Relaxed structures from a DFT study of NiSi (Pnma); MnP-type structure, axes b < a < c, in biaxial tension in (100)

They can include metastable forms, forms that only their symmetry keeps from distorting, and reference structures, such as a clean host or a free molecule. Many lattices were held, and may come from another functional.

The crystal (NiSi), relaxed in r2SCAN with its biaxial tensile strain held at 0.8% and its other strains free:
{"group": "Pnma", "cell": {"a": 5.076, "b": 3.374, "c": 5.605}, "sites": [["Ni", "4c", 0.0077, 0.25, 0.81], ["Si", "4c", 0.1792, 0.25, 0.416]]}

The crystal (NiSi), relaxed in r2SCAN with its biaxial tensile strain held at 2% and its other strains free:
{"group": "Pnma", "cell": {"a": 5.019, "b": 3.414, "c": 5.672}, "sites": [["Ni", "4c", 0.0077, 0.25, 0.3078], ["Si", "4c", 0.1801, 0.25, 0.9154]]}

The crystal (NiSi), relaxed in r2SCAN with its biaxial tensile strain held at 4% and its other strains free:
{"group": "Pnma", "cell": {"a": 4.939, "b": 3.481, "c": 5.783}, "sites": [["Ni", "4c", 0.0073, 0.25, 0.1964], ["Si", "4c", 0.1825, 0.25, 0.5852]]}

The crystal (NiSi), relaxed in r2SCAN with its biaxial tensile strain held at 6% and its other strains free:
{"group": "Pnma", "cell": {"a": 4.862, "b": 3.548, "c": 5.894}, "sites": [["Ni", "4c", 0.0069, 0.25, 0.703], ["Si", "4c", 0.187, 0.25, 0.0858]]}

The crystal (NiSi), relaxed in r2SCAN with its biaxial tensile strain held at 8% and its other strains free:
{"group": "Pnma", "cell": {"a": 4.744, "b": 3.615, "c": 6.006}, "sites": [["Ni", "4c", 0.0088, 0.25, 0.2204], ["Si", "4c", 0.202, 0.25, 0.5869]]}

The crystal (NiSi), relaxed in r2SCAN with its biaxial tensile strain held at 5% and its other strains free:
{"group": "Pnma", "cell": {"a": 4.907, "b": 3.515, "c": 5.839}, "sites": [["Ni", "4c", 0.0069, 0.25, 0.3012], ["Si", "4c", 0.1841, 0.25, 0.9146]]}

The crystal (NiSi), relaxed in r2SCAN with its biaxial tensile strain held at 7% and its other strains free:
{"group": "Pnma", "cell": {"a": 4.813, "b": 3.581, "c": 5.95}, "sites": [["Ni", "4c", 0.0074, 0.25, 0.2915], ["Si", "4c", 0.191, 0.25, 0.9139]]}

The crystal (NiSi), relaxed in r2SCAN with its biaxial tensile strain held at 7.5% and its other strains free:
{"group": "Pnma", "cell": {"a": 4.772, "b": 3.598, "c": 5.978}, "sites": [["Ni", "4c", 0.0089, 0.25, 0.2845], ["Si", "4c", 0.1966, 0.25, 0.9136]]}

The crystal (NiSi), relaxed in r2SCAN with its biaxial tensile strain held at 7.25% and its other strains free:
{"group": "Pnma", "cell": {"a": 4.799, "b": 3.59, "c": 5.964}, "sites": [["Ni", "4c", 0.008, 0.25, 0.7895], ["Si", "4c", 0.1926, 0.25, 0.4138]]}

The crystal (NiSi), relaxed in r2SCAN with its biaxial tensile strain held at 6.69% and its other strains free:
{"group": "Pnma", "cell": {"a": 4.83, "b": 3.571, "c": 5.933}, "sites": [["Ni", "4c", 0.0077, 0.25, 0.2064], ["Si", "4c", 0.1893, 0.25, 0.5859]]}

The crystal (NiSi), relaxed in PBEsol with its biaxial tensile strain held at 0.8% and its other strains free:
{"group": "Pnma", "cell": {"a": 5.069, "b": 3.388, "c": 5.558}, "sites": [["Ni", "4c", 0.0092, 0.25, 0.312], ["Si", "4c", 0.179, 0.25, 0.9126]]}

The crystal (NiSi), relaxed in PBEsol with its biaxial tensile strain held at 2% and its other strains free:
{"group": "Pnma", "cell": {"a": 5.01, "b": 3.429, "c": 5.624}, "sites": [["Ni", "4c", 0.0091, 0.75, 0.3101], ["Si", "4c", 0.1798, 0.75, 0.9119]]}

The crystal (NiSi), relaxed in PBEsol with its biaxial tensile strain held at 4% and its other strains free:
{"group": "Pnma", "cell": {"a": 4.927, "b": 3.496, "c": 5.734}, "sites": [["Ni", "4c", 0.0087, 0.25, 0.3062], ["Si", "4c", 0.182, 0.25, 0.9111]]}

The crystal (NiSi), relaxed in PBEsol with its biaxial tensile strain held at 6% and its other strains free:
{"group": "Pnma", "cell": {"a": 4.849, "b": 3.563, "c": 5.844}, "sites": [["Ni", "4c", 0.0085, 0.25, 0.3003], ["Si", "4c", 0.1862, 0.25, 0.9105]]}

The crystal (NiSi), relaxed in PBEsol with its biaxial tensile strain held at 8% and its other strains free:
{"group": "Pnma", "cell": {"a": 4.745, "b": 3.63, "c": 5.955}, "sites": [["Ni", "4c", 0.009, 0.25, 0.2862], ["Si", "4c", 0.1973, 0.25, 0.9103]]}

The crystal (NiSi), relaxed in PBEsol with its biaxial tensile strain held at 5% and its other strains free:
{"group": "Pnma", "cell": {"a": 4.892, "b": 3.529, "c": 5.789}, "sites": [["Ni", "4c", 0.0085, 0.25, 0.3038], ["Si", "4c", 0.1837, 0.25, 0.9108]]}

The crystal (NiSi), relaxed in PBEsol with its biaxial tensile strain held at 6.8% and its other strains free:
{"group": "Pnma", "cell": {"a": 4.814, "b": 3.59, "c": 5.888}, "sites": [["Ni", "4c", 0.0086, 0.75, 0.7034], ["Si", "4c", 0.1891, 0.75, 0.0896]]}

The crystal (NiSi), relaxed in PBEsol with its biaxial tensile strain held at 7.4% and its other strains free:
{"group": "Pnma", "cell": {"a": 4.785, "b": 3.61, "c": 5.921}, "sites": [["Ni", "4c", 0.0087, 0.75, 0.2931], ["Si", "4c", 0.1918, 0.75, 0.9103]]}

The crystal (NiSi), relaxed in PBEsol with its biaxial tensile strain held at 7.7% and its other strains free:
{"group": "Pnma", "cell": {"a": 4.768, "b": 3.62, "c": 5.938}, "sites": [["Ni", "4c", 0.0088, 0.25, 0.2903], ["Si", "4c", 0.194, 0.25, 0.9103]]}

The crystal (NiSi), relaxed in PBEsol with its biaxial tensile strain held at 7.17% and its other strains free:
{"group": "Pnma", "cell": {"a": 4.797, "b": 3.602, "c": 5.909}, "sites": [["Ni", "4c", 0.0086, 0.25, 0.7946], ["Si", "4c", 0.1905, 0.25, 0.4103]]}

The crystal (NiSi), relaxed in RPBE with its biaxial tensile strain held at 0.8% and its other strains free:
{"group": "Pnma", "cell": {"a": 5.181, "b": 3.4, "c": 5.713}, "sites": [["Ni", "4c", 0.0076, 0.25, 0.1896], ["Si", "4c", 0.1789, 0.25, 0.5828]]}

The crystal (NiSi), relaxed in RPBE with its biaxial tensile strain held at 2% and its other strains free:
{"group": "Pnma", "cell": {"a": 5.124, "b": 3.441, "c": 5.781}, "sites": [["Ni", "4c", 0.0075, 0.75, 0.3086], ["Si", "4c", 0.1796, 0.75, 0.9166]]}

The crystal (NiSi), relaxed in RPBE with its biaxial tensile strain held at 4% and its other strains free:
{"group": "Pnma", "cell": {"a": 5.034, "b": 3.508, "c": 5.894}, "sites": [["Ni", "4c", 0.0073, 0.25, 0.1954], ["Si", "4c", 0.1817, 0.25, 0.5842]]}

The crystal (NiSi), relaxed in RPBE with its biaxial tensile strain held at 6% and its other strains free:
{"group": "Pnma", "cell": {"a": 4.96, "b": 3.576, "c": 6.007}, "sites": [["Ni", "4c", 0.0071, 0.75, 0.2992], ["Si", "4c", 0.1854, 0.75, 0.9152]]}

The crystal (NiSi), relaxed in RPBE with its biaxial tensile strain held at 8% and its other strains free:
{"group": "Pnma", "cell": {"a": 4.848, "b": 3.643, "c": 6.121}, "sites": [["Ni", "4c", 0.0079, 0.25, 0.2148], ["Si", "4c", 0.1968, 0.25, 0.5855]]}

The crystal (NiSi), relaxed in RPBE with its biaxial tensile strain held at 5% and its other strains free:
{"group": "Pnma", "cell": {"a": 5.0, "b": 3.542, "c": 5.951}, "sites": [["Ni", "4c", 0.0071, 0.25, 0.6977], ["Si", "4c", 0.1833, 0.25, 0.0845]]}

The crystal (NiSi), relaxed in RPBE with its biaxial tensile strain held at 7.75% and its other strains free:
{"group": "Pnma", "cell": {"a": 4.869, "b": 3.635, "c": 6.107}, "sites": [["Ni", "4c", 0.0077, 0.25, 0.2112], ["Si", "4c", 0.1938, 0.25, 0.5853]]}

The crystal (NiSi), relaxed in RPBE with its biaxial tensile strain held at 7.5% and its other strains free:
{"group": "Pnma", "cell": {"a": 4.887, "b": 3.626, "c": 6.092}, "sites": [["Ni", "4c", 0.0075, 0.25, 0.2087], ["Si", "4c", 0.1916, 0.25, 0.5852]]}

The crystal (NiSi), relaxed in RPBE with its biaxial tensile strain held at 7% and its other strains free:
{"group": "Pnma", "cell": {"a": 4.914, "b": 3.609, "c": 6.064}, "sites": [["Ni", "4c", 0.0072, 0.25, 0.7054], ["Si", "4c", 0.1889, 0.25, 0.0851]]}
